Relaxed structures from a DFT study of B on Si's site in Si3N4 (P63/m)

They can include metastable forms and reference structures, such as a clean host or a free molecule. Learned potentials proposed many of the starting structures, and made any amorphous part.

A periodic cell (BN96Si71, net moment 1 μB), relaxed in HSE06:
168
Lattice="0 -13.173 0 11.4082 -6.5865 0 -3.8027 6.5865 11.6245" pbc="T T T"
N 7.599 -8.783 0.628
Si 9.205 -8.095 0.638
N 8.624 -15.35 0.738
Si 5.393 -14.698 0.74
Si 10.031 -14.333 0.732
N 5.226 -12.967 0.728
N 1.38 -11.203 0.725
N 8.98 -11.209 0.726
Si -0.211 -10.504 0.718
Si 7.4 -10.505 0.72
N 0.004 -8.787 0.721
N 4.82 -8.761 0.726
Si 1.594 -8.103 0.72
Si 6.216 -7.737 0.717
N 1.405 -6.376 0.724
N 9.007 -6.38 0.717
N 5.181 -4.614 0.724
Si 3.591 -3.912 0.726
N 0.988 -2.156 0.702
N 3.796 -2.195 0.737
Si 2.408 -1.157 0.72
N 10.011 -8.562 2.128
N 10.391 -17.586 2.174
Si 7.811 -15.846 2.193
N 6.221 -15.146 2.203
N 2.394 -13.382 2.177
N 9.999 -13.382 2.185
Si 5.187 -12.02 2.184
Si 2.212 -11.656 2.178
Si 9.817 -11.657 2.181
N 3.805 -10.98 2.18
N 6.589 -10.992 2.174
Si 4.01 -9.262 2.18
N 2.427 -8.553 2.177
N 6.199 -6.795 2.172
Si 1.379 -5.43 2.18
Si 8.986 -5.432 2.166
Si 6.016 -5.066 2.178
N -0.002 -4.39 2.178
N 2.784 -4.409 2.182
N 7.605 -4.39 2.179
Si 0.194 -2.67 2.155
Si 10.021 -14.331 3.641
N 5.217 -12.967 3.641
N 1.376 -11.206 3.632
N 8.98 -11.206 3.634
Si -0.211 -10.5 3.629
Si 7.396 -10.501 3.632
N -0.003 -8.783 3.632
N 4.818 -8.762 3.632
N 7.602 -8.784 3.601
Si 1.589 -8.106 3.633
Si 9.195 -8.105 3.597
Si 6.222 -7.743 3.627
N 1.413 -6.378 3.636
N 9.015 -6.38 3.621
N 5.175 -4.623 3.632
Si 3.592 -3.914 3.637
N 1.004 -2.171 3.615
Si 2.413 -1.157 3.63
N 8.611 -15.343 3.651
Si 5.391 -14.694 3.668
N 3.797 -2.197 3.665
Si 5.185 -12.019 5.097
Si 2.213 -11.653 5.086
N 3.804 -10.978 5.088
N 6.589 -10.998 5.087
Si 4.012 -9.261 5.089
N 2.425 -8.557 5.088
N -1.41 -6.794 5.093
N 6.198 -6.796 5.082
Si 1.382 -5.431 5.091
Si 8.985 -5.432 5.078
Si -1.592 -5.069 5.088
Si 6.015 -5.07 5.085
N 0 -4.391 5.086
N 2.784 -4.403 5.095
N 7.604 -4.391 5.085
Si 0.203 -2.674 5.071
Si 7.8 -2.67 5.109
N -1.381 -1.967 5.063
N 6.207 -1.978 5.137
N 2.395 -0.209 5.087
N -1.018 2.174 5.083
N 5.206 -12.966 6.546
N 1.379 -11.2 6.539
N 8.985 -11.202 6.542
Si -0.211 -10.499 6.538
Si 7.395 -10.504 6.544
N -0.007 -8.781 6.541
N 4.825 -8.765 6.54
N 7.61 -8.787 6.531
Si 1.59 -8.11 6.544
Si 9.2 -8.103 6.527
Si -1.395 -7.744 6.549
Si 6.23 -7.746 6.537
N 1.422 -6.379 6.547
N 9.01 -6.377 6.535
N 5.177 -4.623 6.54
Si 3.597 -3.919 6.549
N 1.014 -2.173 6.527
Si 2.412 -1.151 6.541
N 8.593 -15.33 6.563
N 3.795 -2.196 6.637
Si 5.402 -1.509 6.627
Si 5.196 -12.061 8.023
N 3.82 -10.991 8.007
N 6.59 -11.009 7.997
Si 4.025 -9.273 7.997
N 2.433 -8.568 7.995
N -1.397 -6.788 7.996
N 6.208 -6.797 7.988
Si 1.385 -5.433 8.001
Si -1.585 -5.065 7.994
Si 6.024 -5.072 7.99
N 0.01 -4.387 7.995
N 2.791 -4.401 8.006
N 7.598 -4.371 7.991
Si 0.218 -2.671 7.987
Si 7.764 -2.636 8.027
N -1.365 -1.96 7.985
N 2.392 -0.198 7.989
Si -2.43 1.169 7.987
Si 2.221 1.535 7.993
N -1.015 2.172 7.99
N 6.188 -1.916 8.113
Si 7.4 -10.503 9.444
N 0.007 -8.782 9.449
N 7.612 -8.784 9.441
Si -1.375 -7.742 9.446
Si 6.232 -7.743 9.446
N 1.423 -6.386 9.449
N 5.181 -4.659 9.445
N -2.416 -4.61 9.445
Si 3.63 -3.942 9.446
N 1.05 -2.176 9.44
N 3.915 -2.151 9.445
Si -2.209 -1.511 9.438
B 5.497 -1.43 9.445
Si 2.427 -1.12 9.442
N 5.23 0.117 9.444
N -2.403 0.216 9.442
N 1.378 1.976 9.444
Si -0.212 2.676 9.444
N -2.769 4.413 9.445
N 4.826 -8.76 9.45
Si 1.601 -8.116 9.452
N 6.189 -1.915 10.776
Si 5.196 -12.061 10.865
N 3.82 -10.991 10.885
N 6.59 -11.009 10.89
Si 4.024 -9.273 10.904
N 2.432 -8.569 10.911
N -1.397 -6.788 10.897
N 6.207 -6.797 10.904
Si 1.386 -5.434 10.897
Si -1.585 -5.065 10.897
Si 6.024 -5.072 10.901
N 0.01 -4.388 10.895
N 2.791 -4.401 10.887
N 7.598 -4.37 10.897
Si 0.219 -2.672 10.893
Si 7.764 -2.636 10.862
N -1.364 -1.959 10.889
N 2.392 -0.198 10.895
Si -2.431 1.17 10.896
Si 2.221 1.535 10.895
N -1.015 2.173 10.898

A periodic cell (BN96Si71, charge -1), relaxed in HSE06:
168
Lattice="0 -13.173 0 11.4082 -6.5865 0 -3.8027 6.5865 11.6245" pbc="T T T"
Si 9.192 -8.109 0.648
N 8.625 -15.351 0.735
Si 5.393 -14.693 0.734
Si 10.03 -14.331 0.728
N 5.226 -12.964 0.726
N 1.381 -11.2 0.722
N 8.974 -11.211 0.729
Si -0.214 -10.507 0.714
Si 7.394 -10.491 0.725
N 0.004 -8.787 0.72
N 4.821 -8.755 0.729
N 7.597 -8.782 0.734
Si 1.596 -8.104 0.717
Si 6.229 -7.738 0.723
N 1.403 -6.377 0.722
N 9.008 -6.385 0.721
N 5.18 -4.613 0.724
Si 3.592 -3.912 0.723
N 0.987 -2.158 0.703
N 3.795 -2.193 0.728
Si 2.404 -1.158 0.716
N 10.018 -8.56 2.142
N 10.39 -17.587 2.173
Si 7.812 -15.847 2.189
N 6.225 -15.143 2.196
N 2.389 -13.38 2.173
N 9.999 -13.382 2.184
Si 5.187 -12.021 2.184
Si 2.212 -11.654 2.175
Si 9.814 -11.653 2.178
N 3.804 -10.979 2.18
N 6.586 -10.998 2.183
Si 4.014 -9.261 2.177
N 2.427 -8.553 2.177
N 6.192 -6.79 2.182
Si 1.377 -5.43 2.178
Si 8.984 -5.437 2.163
Si 6.013 -5.065 2.179
N -0.003 -4.39 2.179
N 2.783 -4.412 2.178
N 7.604 -4.39 2.18
Si 0.195 -2.668 2.158
N 8.614 -15.345 3.647
Si 10.021 -14.329 3.639
N 5.211 -12.968 3.641
N 1.375 -11.201 3.629
N 8.979 -11.206 3.635
Si -0.213 -10.5 3.627
Si 7.392 -10.499 3.637
N -0.003 -8.783 3.631
N 4.818 -8.761 3.633
N 7.602 -8.783 3.634
Si 1.589 -8.107 3.631
Si 9.195 -8.108 3.604
Si 6.223 -7.741 3.632
N 1.408 -6.38 3.633
N 9.014 -6.381 3.623
N 5.175 -4.617 3.634
Si 3.589 -3.911 3.634
N 1.008 -2.173 3.617
N 3.796 -2.196 3.633
Si 2.415 -1.156 3.627
Si 5.39 -14.695 3.662
Si 5.182 -12.024 5.101
Si 2.211 -11.652 5.084
N 3.802 -10.977 5.087
N 6.588 -11.001 5.091
Si 4.013 -9.262 5.089
N 2.425 -8.556 5.087
N -1.411 -6.794 5.092
N 6.196 -6.794 5.087
Si 1.383 -5.431 5.09
Si 8.983 -5.432 5.079
Si -1.592 -5.067 5.088
Si 6.011 -5.066 5.089
N 0 -4.391 5.085
N 2.783 -4.41 5.087
N 7.603 -4.39 5.084
Si 0.208 -2.672 5.076
Si 7.8 -2.668 5.107
N -1.378 -1.967 5.07
N 6.214 -1.974 5.123
N 2.386 -0.204 5.078
N -1.019 2.174 5.083
N 5.205 -12.972 6.544
N 1.378 -11.2 6.538
N 8.986 -11.201 6.542
Si -0.21 -10.499 6.539
Si 7.392 -10.507 6.55
N -0.007 -8.78 6.539
N 4.824 -8.765 6.541
N 7.61 -8.788 6.543
Si 1.59 -8.106 6.545
Si 9.202 -8.104 6.533
Si -1.398 -7.744 6.549
Si 6.23 -7.744 6.541
N 1.422 -6.377 6.547
N 9.01 -6.377 6.536
N 5.171 -4.623 6.539
Si 3.591 -3.904 6.544
N 1.017 -2.168 6.526
N 3.794 -2.195 6.531
Si 2.425 -1.152 6.536
N 8.593 -15.331 6.561
Si 5.389 -1.523 6.617
Si 5.189 -12.077 8.029
N 3.817 -10.993 8.003
N 6.587 -11.016 7.999
Si 4.022 -9.279 7.997
N 2.433 -8.565 7.994
N -1.4 -6.787 7.995
N 6.205 -6.793 7.991
Si 1.404 -5.419 8.001
Si -1.577 -5.061 7.994
Si 6.011 -5.062 7.997
N 0.015 -4.384 7.994
N 2.795 -4.386 8.004
N 7.595 -4.37 7.989
Si 0.236 -2.664 7.996
Si 7.744 -2.629 8.025
N -1.359 -1.959 7.989
N 2.399 -0.204 7.986
Si -2.436 1.173 7.988
Si 2.221 1.516 7.993
N -1.016 2.172 7.989
N 6.17 -1.934 8.097
Si 7.398 -10.507 9.444
N 0.004 -8.78 9.445
N 4.826 -8.763 9.449
N 7.612 -8.785 9.444
Si -1.384 -7.744 9.445
Si 6.23 -7.741 9.447
N 1.428 -6.38 9.448
N 5.17 -4.652 9.446
N -2.414 -4.607 9.444
Si 3.638 -3.844 9.447
N 1.071 -2.173 9.441
N 3.921 -2.149 9.445
Si -2.206 -1.511 9.439
B 5.384 -1.499 9.445
Si 2.519 -1.16 9.442
N 5.208 0.108 9.444
N -2.405 0.216 9.441
N 1.378 1.972 9.444
Si -0.209 2.674 9.443
N -2.782 4.418 9.444
Si 1.599 -8.109 9.45
N 6.17 -1.934 10.792
N 3.817 -10.993 10.888
N 6.587 -11.016 10.889
Si 4.022 -9.278 10.902
N 2.432 -8.565 10.907
N -1.4 -6.787 10.895
N 6.205 -6.793 10.903
Si 1.404 -5.42 10.895
Si -1.577 -5.061 10.895
Si 6.011 -5.062 10.895
N 0.015 -4.384 10.896
N 2.795 -4.386 10.89
N 7.595 -4.37 10.898
Si 0.236 -2.664 10.885
Si 7.743 -2.629 10.864
N -1.358 -1.959 10.888
N 2.4 -0.204 10.899
Si 5.189 1.096 10.86
Si -2.437 1.174 10.895
Si 2.221 1.517 10.894
N -1.016 2.172 10.896
